Relaxed surfaces of GaNbN2 (R3m)

Miller indices refer to the conventional cell with roughly a = 3.0 Å, c = 15.8 Å. A slab's termination, or an adsorbate's site, needn't be the most stable one. Unless it was free, the lattice is the bulk crystal's, which may come from another functional.

A (0001) slab (3 Ga, 6 N and 3 Nb atoms), relaxed in r2SCAN+rVV10 with the first 4 atoms held:
12
Lattice="3.0073 0 0 -1.5037 2.6044 0 0 0 29.3146" pbc="T T F"
N 0 1.736 12.84
Nb 0 0 14.045
N 0 1.736 15.55
Ga 1.504 0.868 16.475
N 0 0 7.381
Nb 1.504 0.868 8.363
N 0 0 10.056
Ga 0 1.736 10.996
N 1.504 0.868 18.299
Nb 0 1.736 19.539
N 1.504 0.868 20.876
Ga 0 0 22.234

A (01-18) slab (7 Ga, 14 N and 7 Nb atoms), relaxed in r2SCAN+rVV10 with the first 12 atoms held:
28
Lattice="3.0073 0 0 0 8.8282 0 0 0 24.9512" pbc="T T F"
N 0 5.9 10.606
Ga 1.504 2.731 10.785
Nb 1.504 7.327 11.018
N 1.504 0.794 11.13
N 1.504 3.851 12.213
Ga 0 0.682 12.393
Nb 0 5.279 12.626
N 0 7.573 12.738
N 0 1.802 13.821
Ga 1.504 7.461 14.001
Nb 1.504 3.23 14.234
N 1.504 5.525 14.346
N 0 1.51 7.278
Ga 1.504 6.763 7.275
Nb 1.504 2.577 7.803
N 1.504 4.75 7.921
N 1.504 7.932 8.943
Ga 0 4.875 9.067
Nb 0 0.5 9.336
N 0 2.833 9.563
N 1.504 8.622 15.396
N 0 3.387 15.788
Ga 0 5.254 15.784
Nb 0 1.271 15.919
N 0 6.639 17.05
Nb 1.504 7.941 17.26
N 1.504 1.102 17.497
Ga 1.504 2.881 18.274

A (01-15) slab (14 Ga, 28 N and 14 Nb atoms), relaxed in r2SCAN+rVV10 with the first 22 atoms held:
56
Lattice="3.0073 0 0 0 13.9348 0 0 0 29.0406" pbc="T T F"
N 1.504 1.98 12.247
N 0 8.947 12.247
N 1.504 5.205 12.595
N 0 12.172 12.595
Nb 0 6.688 12.667
Nb 1.504 13.656 12.667
Ga 0 2.162 13.502
Ga 1.504 9.129 13.502
N 0 0.357 14.284
N 1.504 7.325 14.284
N 0 3.582 14.633
N 1.504 10.549 14.633
Nb 1.504 5.066 14.705
Nb 0 12.033 14.705
Ga 1.504 0.539 15.539
Ga 0 7.507 15.539
N 0 5.702 16.321
N 1.504 12.669 16.321
N 1.504 1.959 16.67
Nb 0 3.443 16.742
N 0 8.927 16.67
Nb 1.504 10.411 16.742
Ga 0 13.779 6.979
N 1.504 4.879 8.181
N 0 12.038 8.161
N 0 1.641 8.313
N 1.504 8.735 8.327
Nb 0 9.901 8.594
Nb 1.504 2.91 8.667
Ga 0 5.628 8.977
Ga 1.504 12.446 9.241
N 0 3.479 10.232
N 1.504 10.582 10.224
N 0 6.826 10.449
N 1.504 13.764 10.538
Nb 0 1.292 10.628
Nb 1.504 8.289 10.586
Ga 1.504 3.845 11.391
Ga 0 10.79 11.434
Ga 1.504 5.771 17.64
Ga 0 12.731 17.61
N 1.504 4.02 18.426
N 0 11.027 18.499
N 0 0.28 18.66
N 1.504 7.263 18.686
Nb 1.504 1.798 18.778
Nb 0 8.771 18.794
Ga 0 4.043 19.921
Ga 1.504 11.145 19.947
N 0 2.199 20.317
N 1.504 9.244 20.294
Nb 0 0.181 20.657
Nb 1.504 7.07 20.716
N 0 5.692 20.755
N 1.504 12.821 20.842
Ga 0 9.255 21.948
